Relaxed surfaces of MgPd2Cu (I4/mmm)

Miller indices refer to the conventional cell with roughly a = 4.3 Å, c = 12.5 Å. A slab's termination, or an adsorbate's site, needn't be the most stable one. Unless it was free, the lattice is the bulk crystal's, which may come from another functional.

A (114) slab (10 Cu, 10 Mg and 20 Pd atoms), relaxed in r2SCAN:
40
Lattice="6.0664 0 0 3.0332 8.6522 0 0 0 23.014" pbc="T T F"
Mg 6.066 1.149 6.995
Mg 3.033 5.544 7.014
Cu 6.066 5.472 7.208
Cu 3.033 1.219 7.279
Pd 1.524 3.341 7.291
Pd 4.543 3.341 7.291
Pd 4.611 7.671 7.275
Pd 7.521 7.671 7.275
Pd 1.479 1.176 9.334
Pd 4.587 1.176 9.334
Pd 4.511 5.505 9.299
Pd 7.622 5.505 9.299
Cu 3.033 7.686 9.342
Cu 3.033 3.303 9.359
Mg 6.066 3.379 9.383
Mg 6.066 7.635 9.38
Cu 6.066 1.231 11.525
Mg 3.033 1.266 11.522
Pd 1.516 3.408 11.507
Pd 4.551 3.408 11.507
Mg 3.033 5.55 11.492
Cu 6.066 5.585 11.489
Pd 4.55 7.734 11.507
Pd 7.583 7.734 11.507
Mg 6.066 3.437 13.631
Mg 3.033 7.833 13.634
Pd 1.556 1.311 13.715
Pd 4.511 1.311 13.715
Cu 3.033 3.514 13.655
Pd 4.587 5.64 13.68
Pd 7.546 5.64 13.68
Cu 6.066 7.782 13.672
Pd 1.524 3.475 15.723
Pd 4.543 3.475 15.723
Cu 3.033 5.597 15.735
Pd 4.488 7.797 15.739
Pd 7.645 7.797 15.739
Cu 6.066 1.344 15.806
Mg 3.033 1.272 16
Mg 6.066 5.667 16.019

A (100) slab (10 Cu, 10 Mg and 20 Pd atoms), relaxed in r2SCAN:
40
Lattice="4.2896 0 0 0 12.3384 0 0 0 22.8992" pbc="T T F"
Mg 0 1.623 6.983
Mg 0 10.716 6.983
Pd 2.145 3.168 7.247
Cu 0 4.704 7.234
Cu 0 7.634 7.234
Pd 2.145 9.17 7.247
Pd 2.145 0 7.279
Pd 2.145 6.169 7.263
Pd 0 0 9.229
Cu 2.145 1.532 9.303
Pd 0 3.049 9.271
Pd 0 9.289 9.271
Cu 2.145 10.807 9.303
Mg 2.145 4.598 9.35
Pd 0 6.169 9.356
Mg 2.145 7.74 9.35
Pd 2.145 0 11.45
Mg 0 1.548 11.45
Pd 2.145 3.056 11.45
Cu 0 4.607 11.45
Pd 2.145 6.169 11.45
Cu 0 7.731 11.45
Pd 2.145 9.282 11.45
Mg 0 10.79 11.45
Mg 2.145 4.598 13.549
Pd 0 6.169 13.543
Mg 2.145 7.74 13.549
Cu 2.145 1.532 13.596
Pd 0 3.049 13.629
Pd 0 9.289 13.629
Cu 2.145 10.807 13.596
Pd 0 0 13.67
Pd 2.145 0 15.621
Pd 2.145 6.169 15.636
Pd 2.145 3.168 15.652
Cu 0 4.704 15.665
Cu 0 7.634 15.665
Pd 2.145 9.17 15.652
Mg 0 1.623 15.916
Mg 0 10.716 15.916

A (116) slab (28 Cu, 28 Mg and 56 Pd atoms), relaxed in r2SCAN:
112
Lattice="6.0664 0 0 0 21.9875 0 0 0 26.2347" pbc="T T F"
Pd 1.527 6.419 7.44
Pd 4.539 6.419 7.44
Mg 3.033 8.547 7.505
Mg 3.033 19.51 7.486
Cu 0 19.736 7.741
Cu 0 8.497 7.771
Pd 1.575 21.69 8.047
Pd 4.492 21.69 8.047
Mg 0 1.89 8.144
Pd 1.488 10.606 8.213
Pd 4.578 10.606 8.213
Cu 3.033 1.829 8.331
Mg 0 12.816 8.345
Cu 3.033 12.696 8.52
Pd 1.573 3.91 8.823
Pd 4.493 3.91 8.823
Pd 1.579 14.852 8.944
Pd 4.487 14.852 8.944
Mg 0 17.008 8.947
Cu 3.033 17.018 9.232
Mg 0 5.942 9.433
Cu 3.033 6.003 9.472
Pd 1.55 19.098 9.614
Pd 4.517 19.098 9.614
Pd 1.546 8.118 9.787
Pd 4.52 8.118 9.787
Cu 0 21.241 10.044
Mg 3.033 21.293 10.139
Cu 0 10.2 10.256
Mg 3.033 10.269 10.269
Pd 1.484 1.445 10.389
Pd 4.582 1.445 10.389
Pd 1.477 12.374 10.595
Pd 4.589 12.374 10.595
Cu 0 3.569 10.944
Mg 3.033 3.527 10.952
Cu 0 14.532 10.984
Mg 3.033 14.46 11.011
Pd 1.489 16.649 11.3
Pd 4.577 16.649 11.3
Pd 1.515 5.648 11.581
Pd 4.551 5.648 11.581
Mg 0 18.789 11.738
Cu 3.033 18.753 11.744
Mg 0 7.805 11.925
Cu 3.033 7.755 11.902
Pd 1.507 20.899 12.196
Pd 4.56 20.899 12.196
Pd 1.532 9.891 12.377
Pd 4.535 9.891 12.377
Mg 0 1.061 12.508
Cu 3.033 1.069 12.542
Mg 0 11.989 12.753
Cu 3.033 12.04 12.773
Pd 1.517 3.158 13.117
Pd 4.55 3.158 13.117
Pd 1.517 14.152 13.117
Pd 4.55 14.152 13.117
Cu 0 16.263 13.462
Mg 3.033 16.314 13.481
Cu 0 5.247 13.693
Mg 3.033 5.255 13.726
Pd 1.502 18.412 13.857
Pd 4.565 18.412 13.857
Pd 1.527 7.405 14.039
Pd 4.54 7.405 14.039
Cu 0 20.548 14.333
Mg 3.033 20.498 14.31
Cu 0 9.55 14.49
Mg 3.033 9.514 14.497
Pd 1.518 0.667 14.653
Pd 4.549 0.667 14.653
Pd 1.544 11.654 14.935
Pd 4.522 11.654 14.935
Mg 0 13.843 15.223
Cu 3.033 2.747 15.29
Mg 0 2.788 15.283
Cu 3.033 13.771 15.25
Pd 1.556 15.929 15.64
Pd 4.51 15.929 15.64
Pd 1.549 4.87 15.846
Pd 4.517 4.87 15.846
Mg 0 18.034 15.965
Cu 3.033 18.103 15.979
Mg 0 7.01 16.096
Cu 3.033 7.062 16.191
Pd 1.487 20.185 16.448
Pd 4.58 20.185 16.448
Pd 1.484 9.205 16.62
Pd 4.583 9.205 16.62
Cu 0 0.313 16.762
Mg 3.033 0.373 16.801
Cu 0 11.285 17.002
Mg 3.033 11.295 17.288
Pd 1.454 13.451 17.291
Pd 4.613 13.451 17.291
Pd 1.46 2.405 17.411
Pd 4.606 2.405 17.411
Cu 0 15.607 17.715
Cu 0 4.486 17.904
Mg 3.033 15.487 17.889
Pd 1.545 17.697 18.022
Pd 4.522 17.697 18.022
Mg 3.033 4.426 18.091
Pd 1.459 6.613 18.188
Pd 4.608 6.613 18.188
Cu 3.033 8.567 18.494
Cu 3.033 19.806 18.463
Mg 0 8.793 18.748
Mg 0 19.756 18.73
Pd 1.506 21.884 18.795
Pd 4.561 21.884 18.795

A (101) slab (12 Cu, 12 Mg and 24 Pd atoms), relaxed in r2SCAN:
48
Lattice="6.8745 0 0 2.6767 8.151 0 0 0 26.4752" pbc="T T F"
Pd 0.744 2.023 7.432
Mg 4.086 7.627 7.646
Mg 2.81 3.654 7.662
Pd 3.459 1.105 8.258
Pd 4.892 5.184 8.306
Cu 5.483 2.704 8.704
Cu 6.905 6.775 8.725
Pd 6.182 0.246 9.146
Pd 7.541 4.281 9.178
Cu 2.665 5.903 9.518
Cu 1.398 1.796 9.773
Pd 3.449 3.421 10.194
Pd 4.778 7.426 10.164
Mg 4.113 0.901 10.713
Mg 5.498 4.976 10.748
Pd 6.193 2.478 11.241
Pd 7.586 6.543 11.207
Mg 1.421 4.033 11.725
Mg 2.76 8.141 11.662
Pd 3.428 5.654 12.188
Pd 2.111 1.561 12.27
Cu 4.164 3.154 12.746
Cu 5.523 7.212 12.718
Pd 4.867 0.659 13.238
Pd 6.205 4.735 13.238
Cu 8.247 6.316 13.73
Cu 6.888 2.257 13.757
Pd 3.425 7.908 14.205
Pd 2.108 3.815 14.287
Mg 4.116 5.437 14.75
Mg 2.776 1.328 14.813
Pd 6.218 6.991 15.234
Pd 4.825 2.927 15.268
Mg 6.913 4.494 15.727
Mg 5.621 0.418 15.762
Pd 0.758 2.044 16.311
Pd 2.087 6.048 16.281
Cu 4.139 7.673 16.702
Cu 2.871 3.566 16.957
Pd 3.553 1.072 17.329
Pd 4.87 5.188 17.297
Cu 5.506 2.695 17.75
Cu 6.928 6.766 17.772
Pd 6.275 0.213 18.217
Pd 7.519 4.286 18.169
Mg 1.45 1.843 18.829
Mg 2.726 5.816 18.813
Pd 4.792 7.447 19.043
